Relaxed surfaces of Li4Ag7Cd (P-1)

Miller indices refer to the conventional cell with roughly a = 5.0 Å, b = 5.8 Å, c = 7.8 Å, alpha = 75.3°, beta = 71.6°, gamma = 88.2°. A slab's termination, or an adsorbate's site, needn't be the most stable one. Unless it was free, the lattice is the bulk crystal's, which may come from another functional.

A (001) slab with S added as an adsorbate (14 Ag, 2 Cd, 8 Li and 1 S atoms), relaxed in r2SCAN with the first 16 atoms held:
25
Lattice="5.006 0 0 0.0318 5.7123 0 0 0 26.1712" pbc="T T F"
Cd 2.424 4.327 5.879
Ag 4.908 0.061 6.032
Ag 2.406 1.461 6.033
Ag 4.911 2.887 6.044
Li 1.536 0.097 8.316
Li 4.066 1.541 8.301
Ag 1.559 2.948 8.382
Ag 4.054 4.37 8.391
Ag 3.167 0.102 10.595
Ag 0.674 1.534 10.601
Li 0.686 4.381 10.633
Li 3.153 2.933 10.683
Cd 4.801 0.128 12.999
Ag 2.31 1.574 13.011
Ag 4.817 2.984 12.999
Ag 2.317 4.395 12.988
Li 3.916 1.55 15.334
Li 1.374 3.078 15.275
Ag 1.449 0.18 15.416
Ag 3.963 4.455 15.395
Ag 2.925 2.865 17.374
Ag 0.446 1.654 17.579
Li 0.354 4.428 17.963
S 0.246 0.314 19.594
Li 2.76 0.436 19.666

A (001) slab with S added as an adsorbate (14 Ag, 2 Cd, 8 Li and 1 S atoms), relaxed in r2SCAN with the first 16 atoms held:
25
Lattice="5.006 0 0 0.0318 5.7123 0 0 0 26.1712" pbc="T T F"
Cd 2.424 4.327 5.879
Ag 4.908 0.061 6.032
Ag 2.406 1.461 6.033
Ag 4.911 2.887 6.044
Li 1.536 0.097 8.316
Li 4.066 1.541 8.301
Ag 1.559 2.948 8.382
Ag 4.054 4.37 8.391
Ag 3.167 0.102 10.595
Ag 0.674 1.534 10.601
Li 0.686 4.381 10.633
Li 3.153 2.933 10.683
Cd 4.801 0.128 12.999
Ag 2.31 1.574 13.011
Ag 4.817 2.984 12.999
Ag 2.317 4.395 12.988
Ag 1.442 0.123 15.291
Li 1.462 2.962 15.251
Ag 3.994 4.384 15.394
Li 3.856 1.531 15.963
Ag 2.197 4.216 17.461
Ag 1.4 1.524 17.643
Li 4.774 3.773 18.145
S 0.86 5.491 19.391
Li 3.313 0.181 19.603

A (001) slab (14 Ag, 2 Cd and 8 Li atoms), relaxed in r2SCAN with the first 16 atoms held:
24
Lattice="5.006 0 0 0.0318 5.7123 0 0 0 26.1712" pbc="T T F"
Cd 2.424 4.327 5.879
Ag 4.908 0.061 6.032
Ag 2.406 1.461 6.033
Ag 4.911 2.887 6.044
Li 1.536 0.097 8.316
Li 4.066 1.541 8.301
Ag 1.559 2.948 8.382
Ag 4.054 4.37 8.391
Ag 3.167 0.102 10.595
Ag 0.674 1.534 10.601
Li 0.686 4.381 10.633
Li 3.153 2.933 10.683
Cd 4.801 0.128 12.999
Ag 2.31 1.574 13.011
Ag 4.817 2.984 12.999
Ag 2.317 4.395 12.988
Li 1.463 3.05 15.249
Li 3.933 1.566 15.322
Ag 1.448 0.117 15.415
Ag 3.97 4.469 15.403
Ag 0.48 1.636 17.513
Ag 2.977 2.977 17.5
Li 2.971 0.241 17.721
Li 0.485 4.364 17.699

A (001) slab (14 Ag, 2 Cd and 8 Li atoms), relaxed in RPBE with the first 12 atoms held:
24
Lattice="5.162 0 0 0.0252 5.8458 0 0 0 26.4919" pbc="T T F"
Cd 2.455 4.449 5.847
Ag 5.021 0.086 6.024
Ag 2.439 1.512 6.032
Ag 5.021 2.974 6.045
Li 4.136 1.595 8.345
Li 1.527 0.097 8.36
Ag 1.551 3.031 8.462
Ag 4.13 4.482 8.47
Ag 3.156 0.1 10.704
Ag 0.585 1.569 10.708
Li 3.145 2.991 10.82
Li 0.602 4.489 10.767
Cd 4.845 0.126 13.169
Ag 2.266 1.602 13.203
Ag 4.847 3.053 13.19
Ag 2.277 4.493 13.153
Li 1.397 3.106 15.495
Li 3.944 1.601 15.568
Ag 1.363 0.112 15.655
Ag 3.953 4.565 15.652
Ag 0.364 1.635 17.85
Ag 2.943 3.039 17.844
Li 0.374 4.437 17.936
Li 2.939 0.232 17.958

A (001) slab with O added as an adsorbate (28 Ag, 4 Cd, 16 Li and 1 O atoms), relaxed in RPBE with the first 24 atoms held:
49
Lattice="-5.1369 5.8458 0 -5.1872 -5.8458 0 0 0 26.4919" pbc="T T F"
Cd -7.894 -1.397 5.847
Cd -2.732 -1.397 5.847
Ag -5.329 -2.872 6.045
Ag -5.303 0.086 6.024
Ag -0.141 0.086 6.024
Ag -7.885 1.512 6.032
Ag -2.723 1.512 6.032
Ag -5.303 2.974 6.045
Li -6.213 -4.251 8.345
Li -6.188 1.595 8.345
Li -8.797 0.097 8.36
Li -3.635 0.097 8.36
Ag -3.636 -2.815 8.462
Ag -6.219 -1.363 8.47
Ag -3.611 3.031 8.462
Ag -6.194 4.482 8.47
Ag -4.603 -4.277 10.708
Ag -7.168 0.1 10.704
Ag -2.006 0.1 10.704
Ag -4.577 1.569 10.708
Li -7.204 -2.855 10.82
Li -4.585 -1.357 10.767
Li -7.179 2.991 10.82
Li -4.56 4.489 10.767
Ag -5.527 -2.792 13.139
Ag -2.92 -1.349 13.139
Cd -5.505 0.131 13.148
Ag -5.502 3.056 13.149
Ag -8.1 -1.336 13.178
Cd -0.303 0.143 13.226
Ag -2.909 1.621 13.179
Ag -8.096 1.61 13.257
Li -3.875 -2.664 15.503
Li -6.444 1.597 15.536
Li -3.829 3.116 15.506
Li -6.485 -4.262 15.588
Ag -6.448 -1.323 15.585
Ag -1.217 -1.323 15.584
Ag -3.861 0.179 15.569
Ag -8.97 0.218 15.829
Ag -5.544 -2.837 17.821
Ag -2.921 -1.475 17.841
Ag -5.537 2.8 17.783
Li -5.307 -0.017 17.943
Ag -2.868 1.538 17.854
Li -8.11 -1.537 18.17
Li -0.306 -0.005 18.206
O -8.848 0.051 18.208
Li -8.182 1.653 18.421

A (001) slab with O added as an adsorbate (28 Ag, 4 Cd, 16 Li and 1 O atoms), relaxed in RPBE with the first 24 atoms held:
49
Lattice="-5.1369 5.8458 0 -5.1872 -5.8458 0 0 0 26.4919" pbc="T T F"
Cd -7.894 -1.397 5.847
Cd -2.732 -1.397 5.847
Ag -5.329 -2.872 6.045
Ag -5.303 0.086 6.024
Ag -0.141 0.086 6.024
Ag -7.885 1.512 6.032
Ag -2.723 1.512 6.032
Ag -5.303 2.974 6.045
Li -6.213 -4.251 8.345
Li -6.188 1.595 8.345
Li -8.797 0.097 8.36
Li -3.635 0.097 8.36
Ag -3.636 -2.815 8.462
Ag -6.219 -1.363 8.47
Ag -3.611 3.031 8.462
Ag -6.194 4.482 8.47
Ag -4.603 -4.277 10.708
Ag -7.168 0.1 10.704
Ag -2.006 0.1 10.704
Ag -4.577 1.569 10.708
Li -7.204 -2.855 10.82
Li -4.585 -1.357 10.767
Li -7.179 2.991 10.82
Li -4.56 4.489 10.767
Ag -8.089 -1.352 13.132
Ag -2.935 -1.345 13.144
Ag -5.488 3.059 13.141
Ag -5.527 -2.796 13.175
Cd -5.486 0.13 13.163
Cd -0.351 0.158 13.201
Ag -8.074 1.621 13.176
Ag -2.903 1.612 13.276
Li -3.847 -2.732 15.495
Li -6.456 1.575 15.528
Li -3.832 3.11 15.512
Ag -6.393 -1.403 15.613
Ag -1.257 -1.359 15.556
Ag -8.969 0.144 15.563
Ag -3.903 0.197 15.696
Li -6.455 -4.367 16.169
Ag -3.075 -1.545 17.813
Ag -5.431 2.866 17.785
Ag -8.19 -1.419 17.855
Li -5.597 0.006 17.916
Ag -7.944 1.476 17.875
O -6.388 -4.421 18.007
Li -0.323 -0.091 18.192
Li -5.481 -2.96 18.318
Li -2.934 1.504 18.306

A (001) slab (28 Ag, 4 Cd and 16 Li atoms), relaxed in RPBE with the first 24 atoms held:
48
Lattice="-5.1369 5.8458 0 -5.1872 -5.8458 0 0 0 26.4919" pbc="T T F"
Cd -7.894 -1.397 5.847
Cd -2.732 -1.397 5.847
Ag -5.329 -2.872 6.045
Ag -5.303 0.086 6.024
Ag -0.141 0.086 6.024
Ag -7.885 1.512 6.032
Ag -2.723 1.512 6.032
Ag -5.303 2.974 6.045
Li -6.213 -4.251 8.345
Li -6.188 1.595 8.345
Li -8.797 0.097 8.36
Li -3.635 0.097 8.36
Ag -3.636 -2.815 8.462
Ag -6.219 -1.363 8.47
Ag -3.611 3.031 8.462
Ag -6.194 4.482 8.47
Ag -4.603 -4.277 10.708
Ag -7.168 0.1 10.704
Ag -2.006 0.1 10.704
Ag -4.577 1.569 10.708
Li -7.204 -2.855 10.82
Li -4.585 -1.357 10.767
Li -7.179 2.991 10.82
Li -4.56 4.489 10.767
Ag -2.923 -1.371 13.129
Ag -5.504 3.03 13.145
Ag -5.539 -2.802 13.17
Ag -8.098 -1.355 13.185
Cd -5.509 0.108 13.168
Cd -0.312 0.122 13.215
Ag -8.094 1.589 13.239
Ag -2.914 1.598 13.168
Li -3.89 -2.724 15.499
Li -3.848 3.08 15.498
Li -6.487 -4.282 15.579
Ag -3.824 0.125 15.57
Li -6.46 1.523 15.582
Ag -6.352 4.461 15.576
Ag -6.467 -1.312 15.674
Ag -9.006 0.166 15.888
Ag -5.48 -3.022 17.813
Ag -5.482 2.861 17.83
Li -8.054 -1.614 17.933
Ag -2.944 -1.528 17.851
Ag -2.906 1.515 17.883
Li -5.267 -0.053 17.967
Li -0.563 -0.05 17.994
Li -8.087 1.62 18.118

A (001) slab with O2H added as an adsorbate (28 Ag, 4 Cd, 1 H, 16 Li and 2 O atoms), relaxed in RPBE with the first 24 atoms held:
51
Lattice="-5.1369 5.8458 0 -5.1872 -5.8458 0 0 0 26.4919" pbc="T T F"
Cd -7.894 -1.397 5.847
Cd -2.732 -1.397 5.847
Ag -5.329 -2.872 6.045
Ag -5.303 0.086 6.024
Ag -0.141 0.086 6.024
Ag -7.885 1.512 6.032
Ag -2.723 1.512 6.032
Ag -5.303 2.974 6.045
Li -6.213 -4.251 8.345
Li -6.188 1.595 8.345
Li -8.797 0.097 8.36
Li -3.635 0.097 8.36
Ag -3.636 -2.815 8.462
Ag -6.219 -1.363 8.47
Ag -3.611 3.031 8.462
Ag -6.194 4.482 8.47
Ag -4.603 -4.277 10.708
Ag -7.168 0.1 10.704
Ag -2.006 0.1 10.704
Ag -4.577 1.569 10.708
Li -7.204 -2.855 10.82
Li -4.585 -1.357 10.767
Li -7.179 2.991 10.82
Li -4.56 4.489 10.767
Ag -5.515 -2.8 13.174
Ag -8.067 -1.353 13.164
Ag -2.923 -1.352 13.157
Cd -5.483 0.134 13.169
Cd -0.336 0.121 13.168
Ag -8.071 1.616 13.191
Ag -2.912 1.614 13.204
Ag -5.498 3.056 13.176
Li -3.823 -2.73 15.544
Li -3.828 3.137 15.512
Li -6.491 -4.282 15.591
Ag -6.307 -1.317 15.625
Ag -8.982 0.138 15.581
Li -6.424 1.559 15.586
Ag -1.317 -1.283 15.673
Ag -3.822 0.205 15.704
Ag -5.503 -3.112 17.791
Ag -8.035 -1.611 17.846
Ag -5.459 2.921 17.795
Ag -7.976 1.48 17.875
Li -5.141 5.764 17.973
Li -2.889 -1.587 18.212
Li -5.528 -0.045 18.199
Li -3.013 1.487 18.567
O -3.807 -0.168 19.004
O -3.259 0.415 20.308
H -4.084 0.581 20.801

A (001) slab with O2H added as an adsorbate (28 Ag, 4 Cd, 1 H, 16 Li and 2 O atoms), relaxed in RPBE with the first 24 atoms held:
51
Lattice="-5.1369 5.8458 0 -5.1872 -5.8458 0 0 0 26.4919" pbc="T T F"
Cd -7.894 -1.397 5.847
Cd -2.732 -1.397 5.847
Ag -5.329 -2.872 6.045
Ag -5.303 0.086 6.024
Ag -0.141 0.086 6.024
Ag -7.885 1.512 6.032
Ag -2.723 1.512 6.032
Ag -5.303 2.974 6.045
Li -6.213 -4.251 8.345
Li -6.188 1.595 8.345
Li -8.797 0.097 8.36
Li -3.635 0.097 8.36
Ag -3.636 -2.815 8.462
Ag -6.219 -1.363 8.47
Ag -3.611 3.031 8.462
Ag -6.194 4.482 8.47
Ag -4.603 -4.277 10.708
Ag -7.168 0.1 10.704
Ag -2.006 0.1 10.704
Ag -4.577 1.569 10.708
Li -7.204 -2.855 10.82
Li -4.585 -1.357 10.767
Li -7.179 2.991 10.82
Li -4.56 4.489 10.767
Ag -8.095 -1.352 13.148
Ag -5.524 -2.81 13.159
Ag -2.937 -1.349 13.176
Cd -5.485 0.127 13.167
Cd -0.352 0.113 13.174
Ag -8.095 1.606 13.203
Ag -2.926 1.602 13.222
Ag -5.513 3.047 13.158
Ag -6.384 -1.338 15.546
Li -6.477 1.558 15.529
Li -3.824 3.137 15.471
Li -6.471 -4.277 15.598
Li -3.819 -2.671 15.555
Ag -9.065 0.154 15.642
Ag -1.3 -1.33 15.673
Ag -3.855 0.23 15.832
Ag -5.317 2.687 17.704
Ag -5.398 -2.883 17.769
Ag -8.079 -1.562 17.822
Ag -8.008 1.576 17.846
Li -5.739 -0.064 17.97
Li -0.117 -0.087 18.249
Li -2.655 -1.458 18.3
Li -2.802 1.555 18.46
O -1.824 0.084 19.066
O -2.487 -0.711 20.189
H -1.709 -1.003 20.701

A (001) slab with S added as an adsorbate (28 Ag, 4 Cd, 16 Li and 1 S atoms), relaxed in RPBE with the first 24 atoms held:
49
Lattice="-5.1369 5.8458 0 -5.1872 -5.8458 0 0 0 26.4919" pbc="T T F"
Cd -7.894 -1.397 5.847
Cd -2.732 -1.397 5.847
Ag -5.329 -2.872 6.045
Ag -5.303 0.086 6.024
Ag -0.141 0.086 6.024
Ag -7.885 1.512 6.032
Ag -2.723 1.512 6.032
Ag -5.303 2.974 6.045
Li -6.213 -4.251 8.345
Li -6.188 1.595 8.345
Li -8.797 0.097 8.36
Li -3.635 0.097 8.36
Ag -3.636 -2.815 8.462
Ag -6.219 -1.363 8.47
Ag -3.611 3.031 8.462
Ag -6.194 4.482 8.47
Ag -4.603 -4.277 10.708
Ag -7.168 0.1 10.704
Ag -2.006 0.1 10.704
Ag -4.577 1.569 10.708
Li -7.204 -2.855 10.82
Li -4.585 -1.357 10.767
Li -7.179 2.991 10.82
Li -4.56 4.489 10.767
Ag -5.535 -2.79 13.119
Ag -8.08 -1.341 13.148
Ag -2.933 -1.331 13.132
Ag -5.502 3.051 13.144
Cd -5.475 0.143 13.245
Cd -0.315 0.135 13.161
Ag -8.079 1.614 13.225
Ag -2.925 1.602 13.237
Li -3.921 -2.631 15.408
Ag -1.241 -1.324 15.544
Li -3.866 3.126 15.462
Li -6.484 -4.291 15.56
Ag -6.393 -1.366 15.582
Li -6.576 1.568 15.628
Ag -9.02 0.207 15.734
Ag -3.825 0.276 15.948
Ag -2.855 -1.94 17.745
Ag -5.545 -3.009 17.754
Ag -8.148 -1.685 17.779
Ag -5.335 2.464 17.761
Li -5.542 -0.317 18.012
Li -5.542 5.266 18.111
Li -2.629 1.31 18.643
Li -8.594 1.223 18.699
S -5.655 -4.672 19.567

A (001) slab with S added as an adsorbate (28 Ag, 4 Cd, 16 Li and 1 S atoms), relaxed in RPBE with the first 24 atoms held:
49
Lattice="-5.1369 5.8458 0 -5.1872 -5.8458 0 0 0 26.4919" pbc="T T F"
Cd -7.894 -1.397 5.847
Cd -2.732 -1.397 5.847
Ag -5.329 -2.872 6.045
Ag -5.303 0.086 6.024
Ag -0.141 0.086 6.024
Ag -7.885 1.512 6.032
Ag -2.723 1.512 6.032
Ag -5.303 2.974 6.045
Li -6.213 -4.251 8.345
Li -6.188 1.595 8.345
Li -8.797 0.097 8.36
Li -3.635 0.097 8.36
Ag -3.636 -2.815 8.462
Ag -6.219 -1.363 8.47
Ag -3.611 3.031 8.462
Ag -6.194 4.482 8.47
Ag -4.603 -4.277 10.708
Ag -7.168 0.1 10.704
Ag -2.006 0.1 10.704
Ag -4.577 1.569 10.708
Li -7.204 -2.855 10.82
Li -4.585 -1.357 10.767
Li -7.179 2.991 10.82
Li -4.56 4.489 10.767
Ag -2.946 -1.355 13.105
Ag -8.113 -1.336 13.094
Ag -5.524 -2.781 13.157
Cd -0.305 0.139 13.23
Cd -5.51 0.181 13.153
Ag -2.895 1.621 13.16
Ag -5.524 3.066 13.153
Ag -8.08 1.599 13.38
Li -3.849 3.154 15.369
Li -6.497 -4.217 15.532
Ag -6.475 -1.189 15.5
Ag -3.846 0.187 15.545
Li -3.942 -2.69 15.55
Ag -1.328 -1.428 15.574
Ag -9.11 0.05 16.002
Li -6.376 1.563 16.262
Ag -7.62 -2.442 17.724
Ag -2.099 0.295 17.798
Ag -5.137 -3.807 17.88
Ag -2.763 -2.431 17.974
Li -5.09 -0.63 17.994
Li -5.212 3.858 18.076
Li -7.958 0.439 18.505
S -5.943 1.587 18.756
Li -3.743 1.684 19.382

A (001) slab (28 Ag, 4 Cd and 16 Li atoms), relaxed in RPBE with the first 24 atoms held:
48
Lattice="-5.1369 5.8458 0 -5.1872 -5.8458 0 0 0 26.4919" pbc="T T F"
Cd -7.894 -1.397 5.847
Cd -2.732 -1.397 5.847
Ag -5.329 -2.872 6.045
Ag -5.303 0.086 6.024
Ag -0.141 0.086 6.024
Ag -7.885 1.512 6.032
Ag -2.723 1.512 6.032
Ag -5.303 2.974 6.045
Li -6.213 -4.251 8.345
Li -6.188 1.595 8.345
Li -8.797 0.097 8.36
Li -3.635 0.097 8.36
Ag -3.636 -2.815 8.462
Ag -6.219 -1.363 8.47
Ag -3.611 3.031 8.462
Ag -6.194 4.482 8.47
Ag -4.603 -4.277 10.708
Ag -7.168 0.1 10.704
Ag -2.006 0.1 10.704
Ag -4.577 1.569 10.708
Li -7.204 -2.855 10.82
Li -4.585 -1.357 10.767
Li -7.179 2.991 10.82
Li -4.56 4.489 10.767
Ag -8.102 -1.361 13.141
Ag -2.941 -1.362 13.14
Ag -5.536 -2.815 13.151
Cd -5.489 0.106 13.185
Cd -0.327 0.106 13.184
Ag -8.088 1.591 13.23
Ag -2.925 1.592 13.227
Ag -5.512 3.031 13.15
Li -3.897 -2.705 15.5
Li -3.872 3.14 15.498
Li -6.489 -4.332 15.565
Ag -6.443 -1.378 15.584
Ag -1.28 -1.377 15.583
Li -6.462 1.515 15.562
Ag -9.032 0.217 15.762
Ag -3.869 0.216 15.761
Ag -5.51 -3.186 17.795
Ag -5.486 2.659 17.796
Ag -8.113 -1.615 17.875
Ag -2.951 -1.617 17.876
Li -5.514 -0.326 17.995
Li -0.353 -0.327 17.995
Li -8.117 1.428 18.145
Li -2.951 1.428 18.143

A (001) slab (14 Ag, 2 Cd and 8 Li atoms), relaxed in r2SCAN with the first 12 atoms held:
24
Lattice="5.006 0 0 0.0318 5.7123 0 0 0 26.1712" pbc="T T F"
Cd 2.424 4.327 5.879
Ag 4.908 0.061 6.032
Ag 2.406 1.461 6.033
Ag 4.911 2.887 6.044
Li 1.536 0.097 8.316
Li 4.066 1.541 8.301
Ag 1.559 2.948 8.382
Ag 4.054 4.37 8.391
Ag 3.167 0.102 10.595
Ag 0.674 1.534 10.601
Li 0.686 4.381 10.633
Li 3.153 2.933 10.683
Cd 4.814 0.12 12.991
Ag 2.313 1.563 13.018
Ag 4.816 2.981 13.005
Ag 2.327 4.39 12.977
Li 3.933 1.557 15.319
Li 1.466 3.04 15.25
Ag 1.451 0.108 15.411
Ag 3.971 4.462 15.397
Ag 0.496 1.639 17.502
Ag 2.996 2.969 17.502
Li 2.986 0.242 17.72
Li 0.502 4.362 17.695

A (001) slab with O added as an adsorbate (28 Ag, 4 Cd, 16 Li and 1 O atoms), relaxed in r2SCAN with the first 24 atoms held:
49
Lattice="-4.9741 5.7123 0 -5.0378 -5.7123 0 0 0 26.1712" pbc="T T F"
Cd -7.619 -1.385 5.879
Cd -2.613 -1.385 5.879
Ag -5.133 -2.825 6.044
Ag -5.104 0.061 6.032
Ag -0.098 0.061 6.032
Ag -7.606 1.461 6.033
Ag -2.6 1.461 6.033
Ag -5.101 2.887 6.044
Li -5.978 -4.171 8.301
Li -8.476 0.097 8.316
Li -3.47 0.097 8.316
Li -5.946 1.541 8.301
Ag -3.479 -2.764 8.382
Ag -5.99 -1.342 8.391
Ag -3.447 2.948 8.382
Ag -5.958 4.37 8.391
Ag -4.363 -4.179 10.601
Li -4.351 -1.332 10.633
Ag -6.845 0.102 10.595
Ag -1.839 0.102 10.595
Ag -4.332 1.534 10.601
Li -4.32 4.381 10.633
Li -6.891 -2.779 10.683
Li -6.859 2.933 10.683
Ag -2.722 -1.322 12.943
Cd -5.207 0.134 12.949
Ag -5.187 2.997 12.937
Ag -5.252 -2.729 12.966
Ag -7.739 -1.295 12.984
Ag -7.709 1.585 12.999
Ag -2.696 1.582 13.036
Cd -0.226 0.169 13.066
Li -3.618 -2.695 15.252
Ag -6.038 -1.307 15.298
Li -6.032 1.55 15.279
Li -3.442 3.018 15.268
Ag -6.073 4.316 15.302
Ag -3.582 0.102 15.362
Ag -8.593 0.183 15.408
Li -1.195 1.231 16.321
Ag -7.492 1.861 17.45
Ag -4.884 3.019 17.454
Ag -4.875 -2.351 17.596
Ag -7.544 -1.161 17.59
Li -5.199 0.304 17.709
Li -2.255 -0.939 17.843
O -1.473 0.637 18.013
Li -4.811 -5.392 18.333
Li -2.376 2.011 18.582

A (001) slab with O2H added as an adsorbate (28 Ag, 4 Cd, 1 H, 16 Li and 2 O atoms), relaxed in r2SCAN with the first 24 atoms held:
51
Lattice="-4.9741 5.7123 0 -5.0378 -5.7123 0 0 0 26.1712" pbc="T T F"
Cd -7.619 -1.385 5.879
Cd -2.613 -1.385 5.879
Ag -5.133 -2.825 6.044
Ag -5.104 0.061 6.032
Ag -0.098 0.061 6.032
Ag -7.606 1.461 6.033
Ag -2.6 1.461 6.033
Ag -5.101 2.887 6.044
Li -5.978 -4.171 8.301
Li -8.476 0.097 8.316
Li -3.47 0.097 8.316
Li -5.946 1.541 8.301
Ag -3.479 -2.764 8.382
Ag -5.99 -1.342 8.391
Ag -3.447 2.948 8.382
Ag -5.958 4.37 8.391
Ag -4.363 -4.179 10.601
Li -4.351 -1.332 10.633
Ag -6.845 0.102 10.595
Ag -1.839 0.102 10.595
Ag -4.332 1.534 10.601
Li -4.32 4.381 10.633
Li -6.891 -2.779 10.683
Li -6.859 2.933 10.683
Ag -5.226 -2.727 13.048
Ag -7.69 -1.313 13.024
Ag -2.729 -1.313 12.996
Cd -5.216 0.12 13.003
Cd -0.197 0.138 12.954
Ag -7.71 1.613 13.003
Ag -2.704 1.566 12.995
Ag -5.195 2.985 12.963
Li -6.172 -4.149 15.328
Ag -8.556 0.183 15.303
Li -6.103 1.552 15.316
Li -3.521 3.014 15.278
Ag -6.042 4.418 15.299
Ag -3.561 0.224 15.367
Ag -6.158 -1.29 15.493
Li -3.588 -2.523 15.583
O -4.302 -1.536 16.942
Ag -0.199 0.151 17.518
Ag -5.216 2.885 17.454
Ag -7.531 1.347 17.58
Ag -2.603 1.71 17.573
Li -7.94 -1.316 17.686
Li -5.131 -2.865 17.775
Li -2.748 -1.276 17.991
Li -4.825 -0.032 17.975
O -3.39 0.033 19.094
H -3.17 0.383 19.956

A (001) slab with O2H added as an adsorbate (28 Ag, 4 Cd, 1 H, 16 Li and 2 O atoms), relaxed in r2SCAN with the first 24 atoms held:
51
Lattice="-4.9741 5.7123 0 -5.0378 -5.7123 0 0 0 26.1712" pbc="T T F"
Cd -7.619 -1.385 5.879
Cd -2.613 -1.385 5.879
Ag -5.133 -2.825 6.044
Ag -5.104 0.061 6.032
Ag -0.098 0.061 6.032
Ag -7.606 1.461 6.033
Ag -2.6 1.461 6.033
Ag -5.101 2.887 6.044
Li -5.978 -4.171 8.301
Li -8.476 0.097 8.316
Li -3.47 0.097 8.316
Li -5.946 1.541 8.301
Ag -3.479 -2.764 8.382
Ag -5.99 -1.342 8.391
Ag -3.447 2.948 8.382
Ag -5.958 4.37 8.391
Ag -4.363 -4.179 10.601
Li -4.351 -1.332 10.633
Ag -6.845 0.102 10.595
Ag -1.839 0.102 10.595
Ag -4.332 1.534 10.601
Li -4.32 4.381 10.633
Li -6.891 -2.779 10.683
Li -6.859 2.933 10.683
Ag -5.246 -2.736 12.954
Ag -7.72 -1.341 13
Ag -2.714 -1.314 12.963
Cd -0.191 0.105 12.962
Ag -7.707 1.552 13.005
Ag -2.719 1.552 12.998
Ag -5.23 2.958 13.001
Cd -5.209 0.103 13.055
Li -6.19 -4.178 15.21
Li -3.563 -2.606 15.154
Li -3.657 2.999 15.232
Ag -8.575 0.087 15.42
Li -6.174 1.445 15.426
Ag -6.024 4.458 15.395
Ag -6.087 -1.327 15.452
Ag -3.523 0.117 15.467
Ag -4.629 -3.713 17.197
Ag -7.227 -2.836 17.438
Ag -7.051 2.945 17.458
Ag -4.624 1.515 17.564
Li -4.629 -1.176 17.736
Li -4.579 4.115 17.817
Li -1.595 0.21 18.053
Li -7.806 0.321 18.421
O -9.717 0.032 18.65
O -9.059 0.079 20.009
H -4.407 -4.779 20.33

A (001) slab with O2H added as an adsorbate (28 Ag, 4 Cd, 1 H, 16 Li and 2 O atoms), relaxed in r2SCAN with the first 24 atoms held:
51
Lattice="-4.9741 5.7123 0 -5.0378 -5.7123 0 0 0 26.1712" pbc="T T F"
Cd -7.619 -1.385 5.879
Cd -2.613 -1.385 5.879
Ag -5.133 -2.825 6.044
Ag -5.104 0.061 6.032
Ag -0.098 0.061 6.032
Ag -7.606 1.461 6.033
Ag -2.6 1.461 6.033
Ag -5.101 2.887 6.044
Li -5.978 -4.171 8.301
Li -8.476 0.097 8.316
Li -3.47 0.097 8.316
Li -5.946 1.541 8.301
Ag -3.479 -2.764 8.382
Ag -5.99 -1.342 8.391
Ag -3.447 2.948 8.382
Ag -5.958 4.37 8.391
Ag -4.363 -4.179 10.601
Li -4.351 -1.332 10.633
Ag -6.845 0.102 10.595
Ag -1.839 0.102 10.595
Ag -4.332 1.534 10.601
Li -4.32 4.381 10.633
Li -6.891 -2.779 10.683
Li -6.859 2.933 10.683
Ag -5.242 -2.746 12.975
Ag -7.732 -1.321 12.963
Ag -2.733 -1.317 12.998
Cd -5.2 0.129 12.974
Cd -0.224 0.116 12.989
Ag -7.722 1.571 13.013
Ag -2.712 1.563 13.036
Ag -5.222 2.983 12.975
Li -3.564 3.031 15.221
Li -3.563 -2.641 15.315
Ag -6.043 -1.305 15.293
Li -6.135 1.512 15.284
Li -6.152 -4.18 15.401
Ag -8.647 0.125 15.366
Ag -6.102 4.426 15.414
Ag -3.603 0.193 15.536
Ag -5.052 2.68 17.366
Ag -5.088 -2.748 17.499
Ag -7.698 -1.515 17.48
Ag -7.66 1.522 17.522
Li -5.415 -0.022 17.733
Li -9.988 -0.016 17.942
Li -2.5 -1.495 17.984
Li -2.596 1.557 18.304
O -1.676 0.001 18.682
O -2.129 0.58 19.973
H -1.296 0.867 20.37

A (001) slab (28 Ag, 4 Cd and 16 Li atoms), relaxed in r2SCAN with the first 24 atoms held:
48
Lattice="-4.9741 5.7123 0 -5.0378 -5.7123 0 0 0 26.1712" pbc="T T F"
Cd -7.619 -1.385 5.879
Cd -2.613 -1.385 5.879
Ag -5.133 -2.825 6.044
Ag -5.104 0.061 6.032
Ag -0.098 0.061 6.032
Ag -7.606 1.461 6.033
Ag -2.6 1.461 6.033
Ag -5.101 2.887 6.044
Li -5.978 -4.171 8.301
Li -8.476 0.097 8.316
Li -3.47 0.097 8.316
Li -5.946 1.541 8.301
Ag -3.479 -2.764 8.382
Ag -5.99 -1.342 8.391
Ag -3.447 2.948 8.382
Ag -5.958 4.37 8.391
Ag -4.363 -4.179 10.601
Li -4.351 -1.332 10.633
Ag -6.845 0.102 10.595
Ag -1.839 0.102 10.595
Ag -4.332 1.534 10.601
Li -4.32 4.381 10.633
Li -6.891 -2.779 10.683
Li -6.859 2.933 10.683
Ag -5.253 -2.761 13.004
Ag -7.736 -1.351 12.971
Ag -2.731 -1.352 12.972
Cd -5.219 0.091 12.987
Cd -0.211 0.091 12.987
Ag -7.722 1.53 13.022
Ag -2.716 1.529 13.022
Ag -5.22 2.951 13.003
Li -6.146 -4.214 15.325
Li -3.607 -2.729 15.255
Li -6.111 1.5 15.325
Li -3.575 2.989 15.253
Ag -6.102 -1.305 15.401
Ag -8.592 0.053 15.412
Ag -3.586 0.051 15.414
Ag -6.071 4.405 15.398
Ag -4.585 -4.148 17.506
Ag -7.092 -2.811 17.494
Ag -4.554 1.56 17.51
Ag -7.058 2.903 17.493
Li -4.576 -1.419 17.693
Li -7.068 0.175 17.725
Li -2.06 0.172 17.725
Li -4.545 4.291 17.691
